Relaxed structures: R3m Sb2TeSe2(0001) on F-43m CdS(111)A

4 cells of Sb2TeSe2(0001) on 4 of CdS(111)A, with [11-20] along [10-1]; the film is strained by +0.8% and +0.8% in the plane and −0.6% along its normal. The learned potential PET-MAD placed the film on the substrate, for up to three pairs of terminations. DFT then relaxed up to 6 Å on each side of the interface, with the rest of the substrate held and the rest of the film rigid, and the same atoms of each slab alone.

The interface (28 Cd, 28 S, 24 Sb, 24 Se and 12 Te atoms), relaxed in r2SCAN+rVV10:
116
Lattice="8.2902 0 0 -4.1451 7.1795 0 0 0 64.8" pbc="T T F"
Cd 2.061 1.176 6.759
S 2.071 5.981 7.576
S 0.082 2.338 7.746
S 4.052 2.338 7.725
S -2.072 6.07 7.754
Cd 6.21 3.574 8.376
Cd 2.069 3.78 8.681
Cd 0.167 7.077 8.688
Cd 3.975 7.074 8.693
S 6.218 3.588 10.988
S 2.072 3.595 11.19
S 0.005 7.177 11.194
S 4.141 7.179 11.198
Cd 2.072 1.197 11.973
Cd 6.218 1.197 11.973
Cd 0 4.786 11.973
Cd 4.145 4.786 11.973
S 2.072 1.197 14.511
S 6.218 1.197 14.511
S 0 4.786 14.511
S 4.145 4.786 14.511
Cd 0 2.393 15.357
Cd 4.145 2.393 15.357
Cd -2.073 5.983 15.357
Cd 2.072 5.983 15.357
S 0 2.393 17.896
S 4.145 2.393 17.896
S -2.073 5.983 17.896
S 2.072 5.983 17.896
Cd 0 0 18.742
Cd 4.145 0 18.742
Cd -2.073 3.59 18.742
Cd 2.072 3.59 18.742
S 0 0 21.28
S 4.145 0 21.28
S -2.073 3.59 21.28
S 2.072 3.59 21.28
Cd 2.072 1.197 22.126
Cd 6.218 1.197 22.126
Cd 0 4.786 22.126
Cd 4.145 4.786 22.126
S 2.073 1.2 24.65
S 6.225 1.199 24.65
S 0.001 4.79 24.693
S 4.147 4.796 24.65
Cd 4.151 2.398 25.44
Cd 0.005 2.368 25.543
Cd -2.093 6.002 25.542
Cd 2.099 6 25.541
S 4.155 2.403 28.01
S 0.01 2.19 28.08
S -2.262 6.107 28.078
S 2.265 6.099 28.076
Cd -1.932 3.68 28.263
Cd 1.955 3.673 28.263
Cd 0.005 7.037 28.263
Te 0.007 0.027 31.349
Te 4.151 0.037 31.45
Te -2.074 3.612 31.45
Te 2.086 3.613 31.451
Sb 0.016 2.38 33.169
Sb 4.161 2.415 33.235
Sb -2.085 6.022 33.165
Sb 2.119 6.023 33.168
Se 2.089 1.22 35.005
Se 6.233 1.218 35.002
Se 0.018 4.807 35.023
Se 4.16 4.807 35.005
Sb 0.026 0.016 36.829
Sb 4.171 0.016 36.829
Sb -2.047 3.606 36.829
Sb 2.098 3.606 36.829
Se 0.026 2.409 38.32
Se 4.171 2.409 38.32
Se -2.047 5.999 38.32
Se 2.099 5.999 38.32
Te 2.098 1.213 41.303
Te 6.243 1.213 41.303
Te 0.026 4.803 41.303
Te 4.171 4.803 41.303
Sb 0.026 0.016 43.06
Sb 4.171 0.016 43.06
Sb -2.047 3.606 43.06
Sb 2.098 3.606 43.06
Se 0.026 2.409 44.893
Se 4.171 2.409 44.893
Se -2.046 5.999 44.893
Se 2.099 5.999 44.893
Sb 2.098 1.213 46.691
Sb 6.243 1.213 46.691
Sb 0.026 4.803 46.691
Sb 4.171 4.803 46.691
Se 0.026 0.016 48.182
Se 4.171 0.016 48.182
Se -2.047 3.606 48.182
Se 2.099 3.606 48.182
Te 0.026 2.409 51.165
Te 4.171 2.409 51.165
Te -2.047 5.999 51.165
Te 2.098 5.999 51.165
Sb 2.098 1.213 52.922
Sb 6.243 1.213 52.922
Sb 0.026 4.802 52.922
Sb 4.171 4.802 52.922
Se 0.032 0.019 54.753
Se 4.177 0.019 54.753
Se -2.041 3.608 54.753
Se 2.104 3.608 54.753
Sb 0.028 2.409 56.572
Sb 4.173 2.409 56.572
Sb -2.045 5.999 56.572
Sb 2.101 5.999 56.572
Se 2.104 1.213 58.05
Se 6.249 1.213 58.05
Se 0.031 4.802 58.05
Se 4.176 4.802 58.05

The strained slab of R3m Sb2TeSe2(0001) alone (24 Sb, 24 Se and 12 Te atoms), relaxed in r2SCAN+rVV10:
60
Lattice="8.2902 0 0 -4.1451 7.1795 0 0 0 40.32" pbc="T T F"
Te 0.002 0.03 6.844
Te 4.147 0.03 6.844
Te -2.071 3.619 6.843
Te 2.075 3.62 6.844
Sb 0.013 2.417 8.602
Sb 4.159 2.417 8.602
Sb -2.059 6.006 8.602
Sb 2.086 6.006 8.602
Se 2.08 1.221 10.421
Se 6.226 1.221 10.421
Se 0.008 4.811 10.421
Se 4.153 4.811 10.421
Sb 0.016 0.019 12.241
Sb 4.161 0.019 12.241
Sb -2.057 3.609 12.241
Sb 2.088 3.609 12.241
Se 0.016 2.412 13.732
Se 4.161 2.412 13.732
Se -2.057 6.002 13.732
Se 2.088 6.002 13.732
Te 2.088 1.216 16.715
Te 6.233 1.216 16.715
Te 0.016 4.806 16.715
Te 4.161 4.806 16.715
Sb 0.016 0.019 18.473
Sb 4.16 0.019 18.473
Sb -2.057 3.609 18.473
Sb 2.088 3.609 18.473
Se 0.016 2.412 20.306
Se 4.161 2.412 20.306
Se -2.057 6.002 20.306
Se 2.089 6.002 20.306
Sb 2.088 1.216 22.103
Sb 6.233 1.216 22.103
Sb 0.016 4.806 22.103
Sb 4.161 4.806 22.103
Se 0.016 0.019 23.594
Se 4.161 0.019 23.594
Se -2.057 3.609 23.594
Se 2.088 3.609 23.594
Te 0.016 2.412 26.577
Te 4.161 2.412 26.577
Te -2.057 6.002 26.577
Te 2.088 6.002 26.577
Sb 2.088 1.216 28.334
Sb 6.233 1.216 28.334
Sb 0.016 4.805 28.334
Sb 4.161 4.805 28.334
Se 0.022 0.022 30.166
Se 4.167 0.022 30.166
Se -2.051 3.611 30.166
Se 2.094 3.611 30.166
Sb 0.018 2.412 31.984
Sb 4.163 2.412 31.984
Sb -2.055 6.002 31.984
Sb 2.09 6.002 31.984
Se 2.094 1.216 33.463
Se 6.239 1.216 33.463
Se 0.021 4.805 33.463
Se 4.166 4.805 33.463

The interface (28 Cd, 28 S, 24 Sb, 24 Se and 12 Te atoms), relaxed in r2SCAN+rVV10:
116
Lattice="8.2902 0 0 -4.1451 7.1795 0 0 0 64.8" pbc="T T F"
S 4.142 2.344 6.83
S -2.031 6.013 6.833
S 2.023 6.007 6.83
Cd 4.143 0.003 7.784
Cd 2.458 3.814 7.825
Cd 5.827 3.816 7.82
Cd 4.139 6.735 7.822
S -0.002 0.014 10.313
S 4.142 0 10.349
S -2.066 3.585 10.312
S 2.059 3.585 10.316
Cd 2.086 1.189 11.155
Cd 6.199 1.188 11.154
Cd -0.005 4.804 11.155
Cd 4.142 4.788 11.173
S 2.072 1.197 13.696
S 6.218 1.197 13.696
S 0 4.786 13.696
S 4.145 4.786 13.696
Cd 0 2.393 14.542
Cd 4.145 2.393 14.542
Cd -2.073 5.983 14.542
Cd 2.072 5.983 14.542
S 0 2.393 17.081
S 4.145 2.393 17.081
S -2.073 5.983 17.081
S 2.072 5.983 17.081
Cd 0 0 17.927
Cd 4.145 0 17.927
Cd -2.073 3.59 17.927
Cd 2.072 3.59 17.927
S 0 0 20.465
S 4.145 0 20.465
S -2.073 3.59 20.465
S 2.072 3.59 20.465
Cd 2.072 1.197 21.311
Cd 6.218 1.197 21.311
Cd 0 4.786 21.311
Cd 4.145 4.786 21.311
S 2.072 1.197 23.85
S 6.218 1.197 23.85
S 0 4.786 23.85
S 4.145 4.786 23.85
Cd 4.147 2.374 24.613
Cd -2.054 5.992 24.613
Cd 2.058 5.991 24.606
Cd 0.002 2.392 24.881
S 4.131 2.287 27.118
S -1.997 6.032 27.119
S 1.974 6.029 27.109
S -0.015 2.391 27.537
Cd -0.007 7.173 28.049
Cd 2.218 3.678 28.082
Cd 6.043 3.679 28.082
Cd 4.132 6.992 28.081
S 4.125 4.784 29.511
Te -0.022 7.166 31.226
Te -0.016 0.075 31.46
Te -2.03 3.538 31.457
Te 1.976 3.526 31.459
Sb 2.046 5.971 33.146
Sb -0.021 2.378 33.231
Sb 4.132 2.354 33.154
Sb -2.07 5.972 33.156
Se 4.13 4.769 34.859
Se 2.114 1.146 35.058
Se 6.151 1.145 35.056
Se -0.012 4.831 35.057
Sb 2.07 3.565 36.838
Sb 6.215 3.565 36.838
Sb -0.002 7.154 36.838
Sb 4.143 7.154 36.838
Se -0.002 2.368 38.329
Se 4.143 2.368 38.329
Se -2.075 5.958 38.329
Se 2.071 5.958 38.329
Te 2.07 1.171 41.311
Te 6.215 1.171 41.311
Te -0.002 4.761 41.311
Te 4.143 4.761 41.311
Sb 2.07 3.564 43.069
Sb 6.215 3.564 43.069
Sb -0.002 7.154 43.069
Sb 4.143 7.154 43.069
Se -0.002 2.368 44.902
Se 4.143 2.368 44.902
Se -2.075 5.958 44.902
Se 2.071 5.958 44.902
Sb 2.07 1.172 46.699
Sb 6.215 1.172 46.699
Sb -0.002 4.761 46.699
Sb 4.143 4.761 46.699
Se 2.071 3.565 48.191
Se 6.216 3.565 48.191
Se -0.002 7.154 48.191
Se 4.143 7.154 48.191
Te -0.002 2.368 51.173
Te 4.143 2.368 51.173
Te -2.075 5.958 51.173
Te 2.07 5.958 51.173
Sb 2.07 1.171 52.931
Sb 6.215 1.171 52.931
Sb -0.002 4.761 52.931
Sb 4.143 4.761 52.931
Se 2.076 3.567 54.762
Se 6.221 3.567 54.762
Se 0.004 7.157 54.762
Se 4.149 7.157 54.762
Sb 0 2.367 56.58
Sb 4.145 2.367 56.58
Sb -2.072 5.957 56.58
Sb 2.073 5.957 56.58
Se 2.076 1.171 58.059
Se 6.221 1.171 58.059
Se 0.003 4.761 58.059
Se 4.149 4.761 58.059
